Relaxed structures from a DFT study of the reaction SiH3CH3(g) → SiH2CH3* + H* (dissociative adsorption; SiH2CH3 goes to the Ge atom and H to the B atom) at the two atoms of one dimer (bare Ge and bare B) on clean Ge(001)-2×1

They can include metastable forms and reference structures, such as a clean host or a free molecule. Learned potentials proposed many of the starting structures, and made any amorphous part.

A slab (BGe111H32, net moment 1 μB), relaxed in r2SCAN+rVV10 with the first 64 atoms held:
144
Lattice="16.001 0 0 0 16.001 0 0 0 27.5" pbc="T T F"
H 2 0.829 6
H 6 0.829 6
H 10.001 0.829 6
H 14.001 0.829 6
H 2 3.171 6
H 6 3.171 6
H 10.001 3.171 6
H 14.001 3.171 6
H 2 4.829 6
H 6 4.829 6
H 10.001 4.829 6
H 14.001 4.829 6
H 2 7.171 6
H 6 7.171 6
H 10.001 7.171 6
H 14.001 7.171 6
H 2 8.83 6
H 6 8.83 6
H 10.001 8.83 6
H 14.001 8.83 6
H 2 11.172 6
H 6 11.172 6
H 10.001 11.172 6
H 14.001 11.172 6
H 2 12.83 6
H 6 12.83 6
H 10.001 12.83 6
H 14.001 12.83 6
H 2 15.172 6
H 6 15.172 6
H 10.001 15.172 6
H 14.001 15.172 6
Ge 2 2 7
Ge 6 2 7
Ge 10.001 2 7
Ge 14.001 2 7
Ge 2 6 7
Ge 6 6 7
Ge 10.001 6 7
Ge 14.001 6 7
Ge 2 10.001 7
Ge 6 10.001 7
Ge 10.001 10.001 7
Ge 14.001 10.001 7
Ge 2 14.001 7
Ge 6 14.001 7
Ge 10.001 14.001 7
Ge 14.001 14.001 7
Ge 0 2 8.414
Ge 4 2 8.414
Ge 8.001 2 8.414
Ge 12.001 2 8.414
Ge 0 6 8.414
Ge 4 6 8.414
Ge 8.001 6 8.414
Ge 12.001 6 8.414
Ge 0 10.001 8.414
Ge 4 10.001 8.414
Ge 8.001 10.001 8.414
Ge 12.001 10.001 8.414
Ge 0 14.001 8.414
Ge 4 14.001 8.414
Ge 8.001 14.001 8.414
Ge 12.001 14.001 8.414
Ge 4.062 0 9.823
Ge 7.989 0 9.829
Ge 12.059 0 9.826
Ge 15.983 0.001 9.828
Ge 4.017 4.002 9.828
Ge 7.938 4.002 9.824
Ge 12.023 3.996 9.816
Ge 15.936 4.003 9.825
Ge 4.066 8 9.826
Ge 7.982 8.001 9.822
Ge 12.056 8 9.822
Ge 15.992 8.001 9.821
Ge 4.017 11.999 9.828
Ge 7.938 12 9.824
Ge 12.024 12.004 9.815
Ge 15.936 11.999 9.825
Ge 2.031 0.001 11.143
Ge 1.967 4.002 11.143
Ge 9.981 3.976 11.125
Ge 2.034 8.002 11.146
Ge 10.023 8 11.143
Ge 1.967 12 11.144
Ge 9.982 12.022 11.124
Ge 10.033 -0.001 11.157
Ge 6.028 0 11.33
Ge 14.022 0.001 11.336
Ge 5.974 4.008 11.34
Ge 13.967 4.006 11.334
Ge 6.031 8 11.338
Ge 14.031 8.001 11.315
Ge 5.974 11.994 11.339
Ge 13.967 11.996 11.334
Ge 1.996 2.002 12.533
Ge 9.995 1.999 12.539
Ge 1.992 6.001 12.534
Ge 9.967 5.978 12.508
Ge 1.993 10.002 12.537
Ge 9.967 10.021 12.509
Ge 1.997 14.002 12.532
Ge 9.996 13.998 12.535
Ge 5.995 2.001 12.79
Ge 13.994 2.008 12.793
Ge 6.004 6.007 12.813
Ge 13.989 6.017 12.788
Ge 6.004 9.995 12.811
Ge 13.989 9.985 12.787
Ge 5.996 14 12.792
Ge 13.994 13.995 12.794
Ge 3.908 1.873 14.129
Ge 11.904 1.915 14.135
Ge 0.082 2.129 14.127
Ge 8.079 2.131 14.13
Ge 0.077 5.871 14.126
Ge 8.108 5.887 14.134
Ge 3.904 6.133 14.131
Ge 11.902 6.195 14.131
Ge 11.902 9.81 14.131
Ge 3.907 9.87 14.132
Ge 0.076 10.127 14.127
Ge 8.107 10.115 14.135
Ge 0.083 13.869 14.127
Ge 8.082 13.87 14.127
Ge 3.908 14.129 14.128
Ge 11.903 14.091 14.134
B 11.058 8.003 14.652
Ge 0.98 -0.002 14.913
Ge 8.984 0.002 14.902
Ge 3.007 4.003 14.915
Ge 10.964 4.062 14.925
Ge 0.977 7.999 14.916
Ge 10.964 11.944 14.925
Ge 3.008 11.999 14.917
Ge 9.035 8.001 14.964
Ge 3.371 0 15.741
Ge 11.368 0.003 15.733
Ge 0.614 4 15.74
Ge 8.581 4.012 15.742
Ge 3.364 8.001 15.746
Ge 0.614 11.998 15.74
Ge 8.581 11.99 15.742

A slab (BCGe111H38Si, net moment 1 μB), relaxed in r2SCAN+rVV10 with the first 64 atoms held:
152
Lattice="16.001 0 0 0 16.001 0 0 0 27.5" pbc="T T F"
H 2 0.829 6
H 6 0.829 6
H 10.001 0.829 6
H 14.001 0.829 6
H 2 3.171 6
H 6 3.171 6
H 10.001 3.171 6
H 14.001 3.171 6
H 2 4.829 6
H 6 4.829 6
H 10.001 4.829 6
H 14.001 4.829 6
H 2 7.171 6
H 6 7.171 6
H 10.001 7.171 6
H 14.001 7.171 6
H 2 8.83 6
H 6 8.83 6
H 10.001 8.83 6
H 14.001 8.83 6
H 2 11.172 6
H 6 11.172 6
H 10.001 11.172 6
H 14.001 11.172 6
H 2 12.83 6
H 6 12.83 6
H 10.001 12.83 6
H 14.001 12.83 6
H 2 15.172 6
H 6 15.172 6
H 10.001 15.172 6
H 14.001 15.172 6
Ge 2 2 7
Ge 6 2 7
Ge 10.001 2 7
Ge 14.001 2 7
Ge 2 6 7
Ge 6 6 7
Ge 10.001 6 7
Ge 14.001 6 7
Ge 2 10.001 7
Ge 6 10.001 7
Ge 10.001 10.001 7
Ge 14.001 10.001 7
Ge 2 14.001 7
Ge 6 14.001 7
Ge 10.001 14.001 7
Ge 14.001 14.001 7
Ge 0 2 8.414
Ge 4 2 8.414
Ge 8.001 2 8.414
Ge 12.001 2 8.414
Ge 0 6 8.414
Ge 4 6 8.414
Ge 8.001 6 8.414
Ge 12.001 6 8.414
Ge 0 10.001 8.414
Ge 4 10.001 8.414
Ge 8.001 10.001 8.414
Ge 12.001 10.001 8.414
Ge 0 14.001 8.414
Ge 4 14.001 8.414
Ge 8.001 14.001 8.414
Ge 12.001 14.001 8.414
Ge 4.064 0 9.825
Ge 7.994 0 9.831
Ge 12.051 0 9.832
Ge 15.982 0 9.829
Ge 4.017 4.002 9.828
Ge 7.941 3.998 9.823
Ge 12.028 3.997 9.815
Ge 15.935 4.004 9.828
Ge 4.058 8 9.823
Ge 7.97 8.001 9.81
Ge 12.053 8 9.819
Ge 15.987 8.001 9.822
Ge 4.019 12 9.827
Ge 7.942 12.003 9.823
Ge 12.027 12.003 9.815
Ge 15.935 11.997 9.829
Ge 2.031 0.002 11.144
Ge 1.969 3.999 11.144
Ge 9.986 3.957 11.122
Ge 2.029 8.002 11.146
Ge 10.008 8.003 11.121
Ge 1.971 12.005 11.142
Ge 9.987 12.043 11.124
Ge 10.028 0 11.176
Ge 6.032 -0.001 11.331
Ge 14.02 -0.001 11.336
Ge 5.979 4 11.338
Ge 13.966 4.009 11.342
Ge 6.026 8 11.327
Ge 14.025 8.002 11.317
Ge 5.979 12.001 11.338
Ge 13.965 11.991 11.343
Ge 9.973 5.972 12.446
Ge 1.998 2.001 12.536
Ge 1.996 6 12.532
Ge 2 10.006 12.528
Ge 9.975 10.031 12.455
Ge 1.999 14.003 12.534
Ge 10 2.002 12.558
Ge 10.003 14 12.557
Ge 6.004 1.997 12.797
Ge 13.995 2.005 12.795
Ge 6.002 6.01 12.799
Ge 13.982 6.023 12.8
Ge 6.004 9.99 12.797
Ge 13.98 9.977 12.801
Ge 6.005 14.003 12.799
Ge 13.995 13.994 12.799
Ge 3.912 1.87 14.129
Ge 11.913 1.898 14.144
Ge 0.083 2.127 14.127
Ge 8.087 2.118 14.14
Ge 8.133 5.828 14.089
Ge 0.083 5.874 14.127
Ge 3.908 6.132 14.134
Ge 11.829 6.152 14.054
Ge 11.83 9.845 14.067
Ge 3.91 9.872 14.131
Ge 0.088 10.123 14.117
Ge 8.131 10.17 14.092
Ge 0.085 13.866 14.128
Ge 8.09 13.876 14.14
Ge 3.912 14.132 14.129
Ge 11.912 14.097 14.145
Ge 9.046 7.998 14.729
Ge 3.011 3.999 14.917
Ge 10.983 4.023 14.928
Ge 0.998 7.999 14.911
Ge 3.01 12.003 14.915
Ge 10.984 11.974 14.943
Ge 0.983 15.997 14.915
Ge 8.999 15.997 14.899
B 11.22 7.989 15.001
H 14.05 8.209 15.568
Ge 3.373 0.001 15.743
Ge 0.617 4 15.739
Ge 0.618 11.992 15.738
Ge 11.368 15.999 15.737
Ge 8.616 3.998 15.753
Ge 3.381 8.003 15.751
Ge 8.613 11.998 15.758
H 10.869 7.98 16.193
Si 12.799 8.048 16.365
H 13.304 5.668 16.872
H 12.64 9.26 17.212
C 12.948 6.53 17.439
H 11.998 6.265 17.907
H 13.673 6.728 18.233

A slab (BCGe111H38Si, net moment 1 μB), relaxed in r2SCAN+rVV10 with the first 64 atoms held:
152
Lattice="16.001 0 0 0 16.001 0 0 0 27.5" pbc="T T F"
H 2 0.829 6
H 6 0.829 6
H 10.001 0.829 6
H 14.001 0.829 6
H 2 3.171 6
H 6 3.171 6
H 10.001 3.171 6
H 14.001 3.171 6
H 2 4.829 6
H 6 4.829 6
H 10.001 4.829 6
H 14.001 4.829 6
H 2 7.171 6
H 6 7.171 6
H 10.001 7.171 6
H 14.001 7.171 6
H 2 8.83 6
H 6 8.83 6
H 10.001 8.83 6
H 14.001 8.83 6
H 2 11.172 6
H 6 11.172 6
H 10.001 11.172 6
H 14.001 11.172 6
H 2 12.83 6
H 6 12.83 6
H 10.001 12.83 6
H 14.001 12.83 6
H 2 15.172 6
H 6 15.172 6
H 10.001 15.172 6
H 14.001 15.172 6
Ge 2 2 7
Ge 6 2 7
Ge 10.001 2 7
Ge 14.001 2 7
Ge 2 6 7
Ge 6 6 7
Ge 10.001 6 7
Ge 14.001 6 7
Ge 2 10.001 7
Ge 6 10.001 7
Ge 10.001 10.001 7
Ge 14.001 10.001 7
Ge 2 14.001 7
Ge 6 14.001 7
Ge 10.001 14.001 7
Ge 14.001 14.001 7
Ge 0 2 8.414
Ge 4 2 8.414
Ge 8.001 2 8.414
Ge 12.001 2 8.414
Ge 0 6 8.414
Ge 4 6 8.414
Ge 8.001 6 8.414
Ge 12.001 6 8.414
Ge 0 10.001 8.414
Ge 4 10.001 8.414
Ge 8.001 10.001 8.414
Ge 12.001 10.001 8.414
Ge 0 14.001 8.414
Ge 4 14.001 8.414
Ge 8.001 14.001 8.414
Ge 12.001 14.001 8.414
Ge 4.062 0 9.823
Ge 7.99 0 9.828
Ge 12.059 0 9.825
Ge 15.982 0.002 9.829
Ge 4.015 4.003 9.831
Ge 7.932 3.999 9.822
Ge 12.023 3.997 9.814
Ge 15.931 4.005 9.829
Ge 4.066 8 9.828
Ge 7.97 8.003 9.812
Ge 12.057 8 9.817
Ge 15.995 8.001 9.819
Ge 4.028 11.995 9.834
Ge 7.945 12 9.828
Ge 12.024 12.004 9.817
Ge 15.94 11.999 9.826
Ge 2.03 0.001 11.144
Ge 1.963 4.003 11.147
Ge 9.979 3.97 11.116
Ge 2.034 8.003 11.148
Ge 10.013 8.009 11.115
Ge 1.973 11.999 11.144
Ge 9.987 12.009 11.135
Ge 10.034 15.998 11.155
Ge 14.021 0.008 11.336
Ge 5.973 4.006 11.344
Ge 13.958 4.016 11.343
Ge 6.031 8.001 11.342
Ge 14.033 8.009 11.307
Ge 13.97 12.002 11.333
Ge 6.028 15.996 11.33
Ge 5.988 11.981 11.353
Ge 9.918 5.984 12.447
Ge 1.993 2.001 12.536
Ge 9.993 1.998 12.538
Ge 1.985 6.003 12.538
Ge 2.005 10.003 12.54
Ge 9.976 10.006 12.495
Ge 1.999 14.001 12.53
Ge 10 13.996 12.538
Ge 5.995 1.996 12.791
Ge 13.985 2.013 12.798
Ge 6.008 6.008 12.817
Ge 13.974 6.039 12.796
Ge 6.044 9.98 12.837
Ge 13.994 9.989 12.782
Ge 6 13.996 12.794
Ge 13.996 14.002 12.793
Ge 11.798 6.214 14.024
Ge 3.907 1.87 14.129
Ge 11.894 1.929 14.139
Ge 0.076 2.131 14.128
Ge 8.08 2.113 14.127
Ge 0.066 5.881 14.138
Ge 8.133 5.888 14.112
Ge 3.903 6.132 14.135
Ge 11.878 9.801 14.072
Ge 3.924 9.865 14.138
Ge 0.08 10.128 14.127
Ge 0.085 13.872 14.122
Ge 8.084 13.851 14.131
Ge 3.909 14.127 14.127
Ge 11.909 14.103 14.135
Ge 8.174 10.041 14.153
Ge 0.98 0.001 14.913
Ge 3.005 4.001 14.917
Ge 10.949 4.071 14.939
Ge 0.983 8.004 14.923
Ge 3.015 11.994 14.917
Ge 10.993 11.957 14.922
Ge 8.981 15.983 14.904
B 11.203 8.033 15.047
Ge 8.986 7.938 15.216
Ge 11.368 0.01 15.732
Ge 0.61 4 15.741
Ge 8.572 4.006 15.721
Ge 0.617 12.001 15.736
Ge 8.617 11.967 15.723
Ge 3.37 15.999 15.741
Ge 3.368 8 15.751
H 11.96 7.565 15.919
H 13.21 10.16 17.006
Si 11.186 8.709 17.073
H 10.211 9.832 17.13
H 13.616 8.536 17.573
C 12.863 9.327 17.621
H 10.734 7.604 17.955
H 12.806 9.674 18.655

A slab (BCGe111H38Si, net moment 1 μB), relaxed in r2SCAN+rVV10 with the first 64 atoms held:
152
Lattice="16.001 0 0 0 16.001 0 0 0 27.5" pbc="T T F"
H 2 0.829 6
H 6 0.829 6
H 10.001 0.829 6
H 14.001 0.829 6
H 2 3.171 6
H 6 3.171 6
H 10.001 3.171 6
H 14.001 3.171 6
H 2 4.829 6
H 6 4.829 6
H 10.001 4.829 6
H 14.001 4.829 6
H 2 7.171 6
H 6 7.171 6
H 10.001 7.171 6
H 14.001 7.171 6
H 2 8.83 6
H 6 8.83 6
H 10.001 8.83 6
H 14.001 8.83 6
H 2 11.172 6
H 6 11.172 6
H 10.001 11.172 6
H 14.001 11.172 6
H 2 12.83 6
H 6 12.83 6
H 10.001 12.83 6
H 14.001 12.83 6
H 2 15.172 6
H 6 15.172 6
H 10.001 15.172 6
H 14.001 15.172 6
Ge 2 2 7
Ge 6 2 7
Ge 10.001 2 7
Ge 14.001 2 7
Ge 2 6 7
Ge 6 6 7
Ge 10.001 6 7
Ge 14.001 6 7
Ge 2 10.001 7
Ge 6 10.001 7
Ge 10.001 10.001 7
Ge 14.001 10.001 7
Ge 2 14.001 7
Ge 6 14.001 7
Ge 10.001 14.001 7
Ge 14.001 14.001 7
Ge 0 2 8.414
Ge 4 2 8.414
Ge 8.001 2 8.414
Ge 12.001 2 8.414
Ge 0 6 8.414
Ge 4 6 8.414
Ge 8.001 6 8.414
Ge 12.001 6 8.414
Ge 0 10.001 8.414
Ge 4 10.001 8.414
Ge 8.001 10.001 8.414
Ge 12.001 10.001 8.414
Ge 0 14.001 8.414
Ge 4 14.001 8.414
Ge 8.001 14.001 8.414
Ge 12.001 14.001 8.414
Ge 4.062 -0.001 9.824
Ge 7.99 0 9.828
Ge 12.059 0 9.825
Ge 15.982 0.001 9.829
Ge 4.013 4.002 9.829
Ge 7.932 3.999 9.821
Ge 12.025 3.996 9.813
Ge 15.93 4.005 9.83
Ge 4.065 8 9.828
Ge 7.973 8.003 9.813
Ge 12.058 8 9.817
Ge 15.994 8.001 9.821
Ge 4.026 11.996 9.834
Ge 7.944 12 9.827
Ge 12.025 12.005 9.817
Ge 15.939 11.999 9.827
Ge 2.03 0.001 11.144
Ge 1.963 4.002 11.147
Ge 9.98 3.968 11.112
Ge 2.033 8.003 11.148
Ge 10.016 8.012 11.118
Ge 1.973 11.999 11.145
Ge 9.987 12.014 11.132
Ge 10.033 15.999 11.156
Ge 14.021 0.006 11.337
Ge 5.972 4.003 11.341
Ge 13.957 4.018 11.346
Ge 6.031 8.001 11.339
Ge 14.031 8.01 11.311
Ge 13.969 12 11.335
Ge 6.029 15.996 11.33
Ge 5.987 11.982 11.351
Ge 9.93 5.98 12.443
Ge 1.993 2.001 12.535
Ge 9.993 2 12.537
Ge 1.983 6.002 12.538
Ge 2.004 10.002 12.541
Ge 9.983 10.015 12.494
Ge 2 14.001 12.531
Ge 10 13.997 12.54
Ge 5.994 1.995 12.791
Ge 13.987 2.013 12.798
Ge 6 6.007 12.81
Ge 13.968 6.041 12.803
Ge 6.039 9.979 12.832
Ge 13.99 9.989 12.788
Ge 6.001 13.995 12.795
Ge 13.996 14.001 12.795
Ge 11.794 6.215 14.039
Ge 3.906 1.87 14.13
Ge 11.895 1.925 14.138
Ge 0.077 2.13 14.129
Ge 8.08 2.108 14.127
Ge 0.065 5.88 14.138
Ge 8.131 5.865 14.091
Ge 3.901 6.131 14.136
Ge 11.877 9.803 14.088
Ge 3.923 9.865 14.137
Ge 0.08 10.129 14.128
Ge 8.173 10.055 14.138
Ge 8.085 13.847 14.134
Ge 0.086 13.871 14.124
Ge 3.91 14.127 14.127
Ge 11.908 14.101 14.136
Ge 0.98 0 14.914
Ge 3.004 3.999 14.917
Ge 10.952 4.066 14.938
Ge 0.981 8.005 14.923
Ge 3.015 11.995 14.915
Ge 10.998 11.953 14.932
Ge 8.983 15.979 14.907
B 11.205 8.033 15.051
Ge 8.962 7.934 15.171
Ge 11.37 0.008 15.733
Ge 0.611 4 15.742
Ge 8.573 4.001 15.719
Ge 0.621 12.001 15.739
Ge 8.617 11.963 15.73
Ge 3.371 15.998 15.741
Ge 3.368 8 15.751
H 11.983 7.659 15.942
Si 10.978 8.647 17.092
H 9.946 9.721 17.156
H 12.263 9.301 17.475
H 9.649 6.781 18.062
H 11.384 6.459 18.169
C 10.621 7.236 18.255
H 10.631 7.604 19.283
